Relaxed structures from a DFT study of an O vacancy near the interface of amorphous HfO2 on amorphous InGa3Zn2O8

They can include metastable forms and reference structures, such as a clean host or a free molecule. Learned potentials proposed many of the starting structures, and made any amorphous part.

A periodic cell (Ga30Hf40In10O159Zn20), relaxed in HSE06:
259
Lattice="11 0 0 0 11 0 0 0 25.96" pbc="T T T"
Ga 0.838 4.791 0.23
O 0.641 1.288 0.372
Ga 1.821 9.287 0.546
O 4.43 5.784 0.588
O 4.306 10.987 0.64
O 0.629 7.905 0.734
O 3.499 8.459 0.844
O 10.257 5.776 0.952
Zn 4.81 1.889 1.052
In 9.724 2.399 1.101
O 7.692 9.932 1.302
Zn 7.292 0.8 1.739
O 1.839 5.444 1.678
O 7.136 5.763 1.78
Zn 7.066 7.909 1.809
In 9.764 9.802 1.84
O 1.007 10.294 1.901
Ga 1.406 1.251 2.126
Ga 4.505 9.743 2.067
O 3.159 1.996 2.167
O 6.323 2.488 2.193
Ga 0.552 6.731 2.267
O 9.038 7.755 2.272
O 0.591 2.998 2.355
In 3.512 6.714 2.373
O 9.335 0.842 2.486
Ga 8.914 5.594 2.526
O 8.941 3.705 2.561
Zn 2.634 3.795 2.716
Zn 5.975 4.38 2.689
O 5.221 8.039 2.83
O 5.75 10.979 2.99
O 1.774 7.825 3.084
O 4.217 4.904 3.364
O 3.322 10.138 3.42
O 10.614 5.779 3.542
Zn 4.049 0.956 3.693
Zn 7.807 2.683 3.747
Ga 1.515 9.614 3.701
Ga 0.145 4.032 3.856
O 1.186 0.731 4.032
O 10.307 9.605 3.951
O 8.214 6.07 4.271
In 10.12 0.731 4.53
In 9.057 7.958 4.487
Ga 6.74 10.634 4.478
O 1.879 4.23 4.556
O 7.097 8.868 4.646
Ga 5.421 7.883 4.694
O 6.524 3.714 4.791
O 8.026 0.984 4.931
O 3.461 6.901 4.896
O 10.2 2.946 5.009
O 3.723 1.953 5.237
Ga 3.416 5.064 5.157
Ga 7.224 5.23 5.519
O 1.606 9.294 5.555
O 5.904 6.463 5.708
O 5.904 0.225 5.999
In 1.93 1.271 5.992
Zn 5.112 2.941 6.068
Ga 2.768 8.048 6.13
O 4.575 8.718 6.331
O 9.715 7.929 6.459
O 10.828 0.329 6.551
Zn 0.034 9.321 6.698
Ga 7.464 1.1 6.789
Ga 10.458 3.4 6.779
O 4.092 4.522 6.808
Ga 4.739 10.398 7.124
O 7.92 5.203 7.235
O 10.518 5.165 7.23
O 1.083 2.682 7.282
O 3.03 0.041 7.396
Zn 5.65 7.261 7.404
O 6.338 2.392 7.499
O 9.111 2.328 7.576
Ga 9.124 6.616 7.6
O 2.034 7.504 7.727
O 8.322 10.768 7.799
Ga 9.945 0.643 8.211
Zn 0.93 5.934 8.158
O 7.372 7.657 8.278
In 7.724 3.641 8.647
O 5.764 10.457 8.643
Ga 4.238 4.686 8.721
O 0.413 9.862 8.679
O 4.534 6.661 8.888
Ga 7.449 9.444 8.859
Ga 2.209 10.381 8.912
Zn 1.767 2.618 9.011
Zn 5.456 1.583 9.146
O 3.767 2.92 9.207
O 10.207 6.904 9.201
O 2.331 5.499 9.523
Ga 2.843 7.433 9.463
O 6.033 4.641 9.613
O 3.468 9.219 9.61
O 1.999 0.809 10.029
O 7.189 2.064 10.027
Ga 10.747 8.69 9.986
O 9.924 1.022 10.051
O 8.973 9.308 10.11
In 6.327 6.681 10.173
O 8.873 4.2 10.479
O 6.439 8.91 10.526
O 0.976 3.159 10.715
Ga 9.565 5.913 10.68
O 1.348 7.892 10.66
Ga 4.868 9.968 10.667
O 4.892 0.796 10.836
Ga 8.325 1.021 10.998
Zn 0.497 0.517 11.163
In 3.352 2.062 11.238
Ga 1.718 4.809 11.177
O 8.143 6.876 11.227
Zn 7.113 3.53 11.456
Ga 7.986 8.786 11.642
O 0.039 5.472 11.706
O 3.341 4.107 11.768
O 5.042 6.781 11.84
O 0.071 9.662 11.905
In 10.192 3.235 12.029
O 8.017 10.699 12.269
O 4.531 9.531 12.421
O 8.227 2.18 12.511
Ga 4.586 5.185 12.48
Ga 1.094 8.161 12.568
O 2.676 1.067 12.947
O 10.829 1.329 12.862
O 6.056 4.151 12.863
O 2.1 6.529 12.969
Zn 5.654 8.153 13.157
Zn 9.975 10.533 13.214
O 1.089 3.727 13.426
O 7.546 8.384 13.37
O 10.579 7.47 13.575
Zn 3.439 10.371 13.643
O 9.558 4.481 13.682
Hf 0.34 5.581 13.917
Hf 7.417 0.801 14.084
Hf 1.393 1.931 14.144
O 2.066 8.83 14.145
O 4.285 5.347 14.367
O 5.69 1.966 14.452
Zn 8.905 7.699 14.482
Hf 3.192 7.061 14.706
Hf 5.644 3.974 14.89
O 8.994 10.722 14.854
O 4.951 8.042 14.979
O 8.39 2.139 15.333
O 6.186 10.667 15.338
O 0.658 0.312 15.378
O 1.78 5.785 15.422
O 2.83 2.357 15.512
Hf 9.103 4.065 15.591
O 7.208 4.953 15.616
O 3.389 10.666 15.588
O 10.369 5.676 15.821
O 0.013 2.809 16.022
Hf 4.697 1.14 16.084
Hf 9.891 0.981 16.236
O 7.972 7.776 16.19
Hf 1.633 9.679 16.151
Hf 6.169 8.887 16.461
O 2.712 7.779 16.644
O 0.01 8.234 16.619
O 5.073 3.277 16.669
Hf 0.843 6.453 17.081
Hf 1.89 2.878 17.213
O 8.768 4.373 17.544
O 5.517 7.12 17.508
Hf 7.091 5.754 17.627
O 10.114 10.443 17.553
O 5.936 1.058 17.664
Hf 9.192 8.55 17.728
O 2 4.711 17.943
O 7.526 9.683 17.894
O 2.139 10.144 17.947
O 3.426 1.796 17.987
O 9.341 1.808 18.032
O 4.997 9.562 18.049
O 0.854 1.805 18.542
Hf 3.747 7.974 18.465
Hf 5.328 2.76 18.739
O 8.324 6.891 18.687
O 6.197 4.577 18.843
O 10.792 5.653 18.762
Hf 10.04 3.575 18.942
O 1.68 7.454 18.957
Hf 10.073 0.397 19.338
Hf 6.423 10.867 19.292
Hf 2.709 0.432 19.41
O 10.197 8.416 19.502
O 3.808 6.283 19.664
O 6.926 2.005 19.828
Hf 1.73 5.561 19.912
O 4.64 0.855 20.034
O 3.247 9.341 20.108
O 8.806 4.462 20.168
O 8.375 10.724 20.16
O 0.812 10.788 20.239
O 0.663 3.878 20.336
O 4.388 3.442 20.439
Hf 9.478 6.439 20.408
Hf 0.984 8.749 20.536
O 9.826 2.057 20.554
O 6.164 9.698 21.014
O 2.381 1.703 21.094
O 0.404 6.742 21.198
Hf 7.61 3.178 21.315
Hf 4.609 5.292 21.343
O 8.106 7.62 21.296
Hf 0.549 2.271 21.592
O 6.604 4.879 21.809
O 2.556 5.486 21.752
Hf 8.15 9.548 21.848
Hf 4.365 9.028 21.902
O 10.327 9.431 21.919
Hf 4.223 1.992 22.024
O 5.274 7.153 22.016
O 2.261 8.366 22.155
O 9.121 5.596 22.387
O 6.223 2.126 22.522
O 4.173 10.954 22.511
O 4.208 3.95 22.938
Hf 7.265 6.589 22.92
O 8.649 2.804 23.001
Hf 1.583 6.696 23.105
O 0.448 0.894 23.229
O 0.443 3.454 23.151
O 7.297 8.589 23.511
O 8.724 10.671 23.498
Hf 10.712 10.089 23.766
O 0.259 8.116 23.942
O 3.151 1.685 24.021
Hf 9.593 4.385 23.956
O 4.296 8.93 23.99
O 3.132 6.352 24.296
Hf 7.088 2.153 24.449
O 5.838 5.901 24.416
O 0.297 5.737 24.537
O 6.079 0.243 24.638
Hf 3.908 10.847 24.576
Hf 1.256 2.162 24.681
O 8.529 6.341 24.682
Hf 4.125 4.465 24.872
O 1.9 10.216 24.926
O 8.015 3.839 25.163
Hf 7.518 9.926 25.166
Hf 4.677 7.432 25.305
O 5.4 2.962 25.409
Hf 10.161 7.304 25.435
O 10.657 3.441 25.534
O 2.308 3.799 25.473
O 9.63 9.353 25.527
O 8.219 1.184 25.851
Zn 7.123 5.381 25.883
O 6.346 8.311 25.942

A periodic cell (Ga60Hf80In20O319Zn40, charge +2), relaxed in HSE06:
519
Lattice="11 11 0 -11 11 0 0 0 25.96" pbc="T T T"
Ga 0.876 4.82 0.2
Ga 0.874 15.838 0.179
O 0.647 1.318 0.391
O 0.64 12.322 0.384
Ga -9.185 9.344 0.558
Ga 1.821 9.326 0.565
O 4.523 5.735 0.729
O -6.714 10.975 0.655
O 4.302 10.981 0.653
O 4.513 16.731 0.703
O 0.587 7.989 0.799
O 0.557 19.024 0.787
O -7.541 8.45 0.894
O 3.475 8.453 0.907
O -0.719 16.833 0.927
O -0.724 5.812 0.951
Zn -6.245 12.876 1.011
Zn 4.761 12.886 0.992
In -1.258 2.425 1.105
In -1.263 13.441 1.105
O -3.304 9.947 1.315
O 7.722 9.944 1.293
O 1.84 5.483 1.681
O -3.814 5.852 1.705
Zn -3.717 11.84 1.721
Zn 7.289 11.834 1.697
O 1.833 16.492 1.665
O -3.807 16.858 1.715
Zn -3.92 7.953 1.789
Zn 7.091 7.962 1.791
In -1.231 9.815 1.845
In 9.782 9.805 1.842
O -9.983 10.342 1.94
O 1.017 10.338 1.934
Ga -6.504 9.77 2.095
Ga 4.505 9.773 2.092
Ga -9.603 12.279 2.145
Ga 1.394 12.28 2.135
O -4.783 13.616 2.149
O 6.218 13.613 2.133
Zn -5.287 15.575 2.092
Zn 5.711 15.572 2.092
O -7.853 13.012 2.198
O 3.145 13.018 2.176
Ga 0.52 6.75 2.271
O -1.956 7.781 2.332
Ga 0.505 17.757 2.251
O 0.584 3.014 2.392
In 3.47 6.764 2.45
O 0.578 14.014 2.39
In 3.459 17.764 2.436
O -1.955 18.779 2.356
O -2.11 3.711 2.545
Ga -2.1 5.594 2.532
O 9.334 11.85 2.473
O -1.667 11.86 2.472
O -2.108 14.721 2.558
Ga -2.105 16.606 2.555
Zn 2.632 3.831 2.711
Zn 2.622 14.834 2.7
O -5.79 8.073 2.854
O 5.225 8.079 2.86
O -5.238 11.049 2.992
O 5.775 11.048 2.975
O 1.72 7.845 3.144
O 1.709 18.844 3.128
O 4.232 4.919 3.374
O 4.222 15.923 3.362
O -0.407 5.777 3.55
O -7.675 10.16 3.463
O 3.333 10.171 3.455
O -0.405 16.778 3.538
Zn -3.459 13.875 3.637
Zn 7.547 13.857 3.625
Ga -9.504 9.644 3.729
Ga 1.504 9.655 3.718
Zn -6.965 11.997 3.723
Zn 4.038 12.008 3.704
Ga 0.168 4.057 3.887
Ga 0.159 15.057 3.886
O -0.729 9.649 3.986
O -0.72 20.645 3.989
O -9.839 11.747 4.075
O 1.16 11.753 4.062
O -2.822 6.055 4.284
O -2.808 17.052 4.317
In -1.971 7.962 4.482
Ga -4.265 10.658 4.482
Ga 6.737 10.661 4.471
In -0.926 11.8 4.5
In 10.074 11.791 4.507
In -1.962 18.965 4.506
O 1.9 4.267 4.567
O 1.893 15.263 4.561
Ga -5.577 7.886 4.707
Ga 5.436 7.891 4.712
O -3.923 8.89 4.672
O 7.087 8.898 4.683
O 3.472 6.914 4.882
O -2.988 11.979 4.942
O 8.009 11.984 4.936
O 3.455 17.909 4.883
O -0.76 2.958 5.029
O -0.754 13.964 5.045
O -4.4 14.581 5.112
O 6.589 14.579 5.083
Ga 3.455 5.07 5.158
Ga 3.445 16.068 5.152
O -7.317 12.951 5.296
O 3.671 12.971 5.269
Ga -3.799 5.206 5.54
O 1.596 9.321 5.569
Ga -3.79 16.207 5.577
O 1.592 20.301 5.581
O -5.113 6.453 5.715
O 5.899 6.463 5.726
O -5.128 11.248 5.991
O 5.849 11.262 5.963
In -9.113 12.263 6.018
In 1.877 12.293 6.004
Ga 2.745 8.048 6.108
Ga 2.745 19.035 6.127
Zn -5.943 13.918 6.184
Zn 5.05 13.921 6.159
O -6.445 8.708 6.329
O 4.552 8.725 6.327
O -1.297 7.922 6.441
O -0.219 11.354 6.543
O -1.292 18.915 6.467
O -0.211 0.334 6.558
Zn -0.015 9.35 6.644
Zn 0.003 20.329 6.693
Ga -0.581 3.415 6.793
O 4.071 4.555 6.83
Ga -3.545 12.131 6.768
Ga 7.42 12.138 6.757
Ga -0.578 14.41 6.814
O 4.056 15.547 6.83
Ga -6.28 10.392 7.103
Ga 4.702 10.418 7.095
O 1.021 2.651 7.308
O -3.082 5.208 7.263
O -0.491 5.163 7.269
O 1.028 13.656 7.332
O -3.078 16.205 7.306
O -0.488 16.156 7.303
Zn -5.358 7.251 7.411
Zn 5.619 7.265 7.413
O -7.993 11.017 7.387
O 2.991 11.052 7.376
O -1.938 2.348 7.571
Ga -1.905 6.632 7.599
O -4.683 13.336 7.59
O -1.931 13.34 7.597
O 6.291 13.348 7.578
Ga -1.9 17.628 7.631
O 2.005 7.471 7.683
O 2.019 18.455 7.711
O -2.708 10.782 7.803
O 8.277 10.799 7.777
Zn 0.895 5.926 8.235
O -3.618 7.664 8.235
O 7.364 7.682 8.237
Ga -1.087 11.643 8.212
Ga 9.894 11.668 8.188
Zn 0.896 16.928 8.267
O 0.351 9.887 8.647
O -5.248 10.386 8.61
O 5.737 10.453 8.595
In -3.339 3.639 8.672
In -3.328 14.626 8.725
O 0.391 20.833 8.672
Ga 4.202 4.712 8.761
Ga 7.399 9.463 8.825
Ga 4.203 15.702 8.753
O -6.481 6.69 8.89
O 4.511 6.695 8.893
Ga -3.569 9.429 8.852
Ga -8.82 10.378 8.907
Ga 2.157 10.402 8.888
Zn 1.74 2.696 9.011
Zn 1.754 13.706 9.038
O -7.258 13.923 9.125
O -0.835 6.931 9.186
Zn -5.503 12.525 9.169
Zn 5.444 12.572 9.201
O 3.745 13.928 9.184
O -0.836 17.919 9.227
Ga 2.805 7.44 9.415
Ga 2.818 18.425 9.446
O 3.412 9.224 9.543
O 2.317 5.532 9.572
O -7.581 9.203 9.597
O -5.008 15.675 9.557
O 5.99 15.674 9.559
O 2.341 16.509 9.595
Ga -0.313 8.724 9.969
O -9.051 11.821 9.981
O 1.923 11.828 9.986
O -1.118 12.033 10.048
O 9.914 12.027 10.024
Ga -0.313 19.718 10.008
O -2.07 9.348 10.136
O 8.911 9.388 10.096
O -3.844 13.092 10.147
O 7.154 13.105 10.101
In -4.702 6.67 10.192
In 6.326 6.679 10.16
O -2.153 4.202 10.428
O -4.586 8.853 10.494
O 6.367 8.883 10.458
O -2.198 15.204 10.524
O 1.288 7.919 10.576
Ga -6.148 9.909 10.648
O 1.3 18.856 10.624
O 1.092 3.213 10.74
Ga -1.468 5.906 10.657
Ga 4.801 9.923 10.659
O -6.187 11.725 10.742
Ga -1.48 16.909 10.719
O 4.78 11.74 10.793
O 1.078 14.215 10.775
Ga -2.7 11.967 11.035
Ga 8.311 11.992 10.977
Zn 0.486 0.498 11.145
In -7.646 13.093 11.133
O -2.877 6.884 11.181
Zn 0.457 11.508 11.155
In 3.275 13.044 11.229
O -2.866 17.943 11.179
Ga 1.815 4.889 11.365
Ga 1.803 15.892 11.368
O 3.506 4.123 11.636
Ga 7.892 8.897 11.62
Zn 7.291 14.519 11.582
O -0.044 5.396 11.675
Ga -3.057 8.821 11.687
Zn -3.811 14.473 11.685
O -0.039 16.403 11.719
O 3.45 15.05 11.757
O -5.922 6.659 11.892
O 5.187 6.653 11.887
O 0.075 9.69 11.896
O 0.044 20.62 11.858
In -0.673 3.18 12.037
In -0.742 14.208 12.039
O -3.29 10.704 12.235
O 7.641 10.776 12.17
O 4.388 9.36 12.349
O -6.485 9.413 12.376
Ga 4.742 5.065 12.544
Ga 1.093 8.134 12.474
O 8.454 13.131 12.481
Ga 4.735 16.027 12.525
Ga 1.093 19.055 12.516
O -2.64 13.105 12.554
O 2.069 6.455 12.794
O 2.06 17.334 12.833
O 0.135 1.354 12.879
O -8.06 12.131 12.909
O -0.039 12.354 12.859
O 2.76 12.041 12.97
O 6.203 15.053 12.993
O -5.004 14.856 13.088
Zn -5.329 8.085 13.167
Zn 5.634 8.098 13.153
O 1.293 3.859 13.296
O 7.516 8.405 13.315
O -0.453 7.48 13.386
O -3.43 8.28 13.381
Zn 10.402 10.53 13.434
O 1.114 14.707 13.436
Zn -7.572 10.338 13.534
Zn -0.607 10.515 13.502
Zn 3.398 10.287 13.607
O -0.397 18.431 13.571
O -1.533 15.422 13.669
O -1.279 4.244 13.795
Hf 0.229 5.612 13.844
Hf 0.209 16.491 13.942
O 2.151 19.651 14.018
Hf 1.751 2.15 14.088
O 2.006 8.729 14.082
Hf -3.556 11.792 14.101
Hf 7.449 11.829 14.061
Hf 1.507 12.938 14.209
O 4.199 5.335 14.321
O 4.278 16.202 14.37
Zn -2.055 18.889 14.415
Zn -2.064 7.537 14.508
Hf 3.176 17.904 14.633
Hf 3.132 7.015 14.659
O 8.905 10.677 14.704
O -2 10.759 14.795
O 5.779 12.992 14.764
O 4.896 7.981 14.946
O -5.269 12.841 14.891
O -6.061 7.869 14.962
Hf 5.701 14.984 15.076
O 0.37 21.588 15.109
O 0.621 11.096 15.172
Hf -5.797 14.789 15.153
O 1.638 5.769 15.326
O -4.763 10.452 15.252
O 6.174 10.588 15.273
O 8.586 13.141 15.304
O -2.512 13.172 15.341
O -7.858 10.799 15.401
O -7.824 13.923 15.433
O 1.698 16.719 15.358
O 3.323 10.546 15.533
O 3.068 13.342 15.53
Hf -2.29 15.194 15.548
O -3.715 5.042 15.617
O -0.923 5.974 15.617
O -4.078 15.989 15.6
O 0.681 1.986 15.793
Hf -1.872 4.127 15.774
O -0.718 16.506 15.86
O 0.369 13.56 15.993
Hf -9.364 9.473 16.078
Hf 9.998 11.818 16.094
Hf 4.704 11.86 16.15
O -2.993 18.868 16.077
O -2.956 7.863 16.177
Hf 1.569 9.513 16.174
Hf -1.031 12.004 16.182
Hf -6.199 11.569 16.287
Hf -4.783 8.706 16.381
Hf 6.164 8.804 16.393
O 2.69 7.72 16.588
O 2.692 18.648 16.565
O 0.005 8.152 16.722
O -0.029 19.11 16.651
O -0.01 4.055 16.968
Hf 0.679 6.224 17.049
O 5.387 14.898 17.064
Hf 0.791 17.342 17.062
Hf 1.919 2.993 17.161
Hf 2.02 13.825 17.228
O -5.701 14.909 17.156
O 5.487 7.15 17.542
O -6.195 9.747 17.502
O -0.938 10.433 17.496
O 9.991 10.365 17.525
O -5.493 7.169 17.615
O 6.053 12.159 17.643
O -2.475 15.261 17.566
O -2.527 4.249 17.701
O -4.905 12.153 17.717
Hf -1.893 19.442 17.725
Hf -4.109 5.574 17.836
Hf -1.863 8.515 17.788
O 4.915 9.716 17.824
O -7.452 12.747 17.799
Hf -4.235 16.538 17.789
O -1.379 1.829 17.868
O 7.44 9.565 17.934
O -8.837 10.045 17.872
O 2.175 10.046 17.929
O 3.596 12.744 17.931
O 1.996 15.682 17.925
O 2.174 4.842 17.986
O -3.591 9.597 18.004
O -1.469 12.845 17.977
Hf -7.319 8.045 18.393
Hf 3.68 8.072 18.416
O 1.088 12.634 18.546
O 1.129 1.788 18.606
O -2.794 17.771 18.641
O -2.737 6.819 18.687
O -0.258 16.602 18.736
Hf 5.367 13.775 18.833
Hf -0.886 3.631 18.868
O -0.228 5.742 18.872
Hf -5.715 13.756 18.853
Hf -1.007 14.612 18.942
O 1.652 18.44 18.925
O 1.675 7.511 19.003
Hf 6.463 10.886 19.238
Hf 10.111 11.421 19.247
Hf -4.442 10.974 19.349
Hf -0.816 11.386 19.288
Hf -8.316 11.468 19.289
Hf 2.752 11.401 19.387
O 6.128 15.706 19.435
O -4.903 15.683 19.452
O -0.863 19.297 19.509
O -0.842 8.439 19.561
O 3.786 17.314 19.575
O 3.848 6.416 19.652
O 6.991 13.048 19.832
Hf 1.799 5.619 19.903
O -4.042 13.048 19.886
Hf 1.767 16.555 19.903
O -7.573 9.339 20.007
O -6.345 11.889 19.974
O 4.704 11.88 20.019
O 3.334 9.386 20.096
O -10.189 10.686 20.103
O 8.414 10.744 20.095
O -2.11 4.485 20.228
O 0.85 10.738 20.241
O -2.536 10.784 20.169
O -2.198 15.449 20.204
O 0.752 3.9 20.311
O 0.719 14.841 20.281
Hf -1.519 6.452 20.437
O -6.828 14.392 20.443
O 4.226 14.388 20.416
Hf -1.572 17.445 20.377
O -1.093 2.062 20.465
O -1.079 13.041 20.489
Hf 0.919 19.701 20.494
Hf 0.977 8.724 20.555
O 6.189 9.709 20.956
O -4.783 9.755 20.995
O -8.638 12.545 21.133
O 2.407 12.595 21.122
Hf 4.726 5.289 21.177
Hf 4.74 16.278 21.154
O 0.403 17.689 21.192
O 0.421 6.755 21.267
O -2.9 7.652 21.325
Hf 7.655 14.249 21.304
O -2.906 18.636 21.305
Hf -3.416 14.236 21.373
Hf 0.587 2.312 21.541
Hf 0.601 13.264 21.563
O 2.668 5.566 21.734
O 2.654 16.534 21.71
Hf -6.585 9.022 21.846
Hf 8.141 9.582 21.803
O -5.695 7.152 21.947
Hf 4.409 9.009 21.889
Hf -2.815 9.581 21.856
O -0.68 20.425 21.891
O -4.362 4.877 21.97
O 5.315 7.144 22.006
O -0.67 9.438 21.969
Hf -6.811 12.978 22.028
Hf 4.249 12.98 22.016
O -4.394 15.872 22.005
O 2.32 8.389 22.148
O 2.293 19.377 22.053
O -1.865 5.647 22.435
O -1.887 16.607 22.391
O -6.772 10.933 22.516
O 4.24 10.935 22.526
O -4.791 13.127 22.541
O 6.253 13.131 22.51
Hf -3.742 6.633 22.928
O -6.777 14.942 22.908
O 4.25 14.952 22.881
Hf -3.75 17.633 22.932
O -2.287 2.801 22.962
O -2.315 13.783 22.986
Hf 1.653 17.719 23.049
O 0.485 3.466 23.144
Hf 1.65 6.721 23.088
O 0.47 14.457 23.133
O 0.441 0.918 23.227
O 0.465 11.912 23.242
O -3.751 8.659 23.5
O 7.247 8.658 23.479
O -2.27 10.705 23.528
O 8.717 10.704 23.464
Hf -0.296 21.12 23.72
Hf -0.273 10.12 23.787
Hf -1.348 4.378 23.904
Hf -1.358 15.38 23.896
O 0.355 19.165 23.921
O 0.354 8.163 23.977
O -6.715 8.891 23.989
O 4.304 8.902 24.02
O -7.832 12.676 24.017
O 3.177 12.69 24.023
O -5.192 5.952 24.445
O 3.134 6.341 24.399
Hf 7.11 13.188 24.417
O 3.122 17.344 24.362
O 0.331 5.76 24.521
O 5.82 5.944 24.47
Hf -3.908 13.183 24.451
O 0.331 16.764 24.486
Hf -7.068 10.825 24.554
Hf 3.936 10.839 24.563
Hf 1.27 2.16 24.675
O -2.472 6.495 24.694
O -4.911 11.27 24.688
O 6.096 11.279 24.674
Hf 1.278 13.175 24.68
O -2.455 17.475 24.668
Hf 4.147 4.467 24.79
Hf 4.155 15.468 24.77
O -9.075 10.262 24.946
O 1.926 10.258 24.96
O -2.972 3.906 25.076
Hf 7.526 9.931 25.133
O -2.969 14.902 25.092
Hf -3.48 9.928 25.157
Hf -0.788 7.328 25.411
Hf -6.352 7.439 25.352
Hf 4.663 7.436 25.367
O -5.59 13.981 25.417
O 5.418 13.986 25.391
Hf -0.777 18.338 25.371
O -0.32 3.471 25.539
O 2.34 3.799 25.473
O -1.363 9.377 25.541
O -0.319 14.482 25.535
O 2.34 14.819 25.456
O -1.367 20.378 25.481
Zn -3.785 5.48 25.804
Zn -3.766 16.484 25.816
O 6.332 8.353 25.948
O -2.789 12.27 25.905
O 8.225 12.264 25.878
O -4.695 8.357 25.956
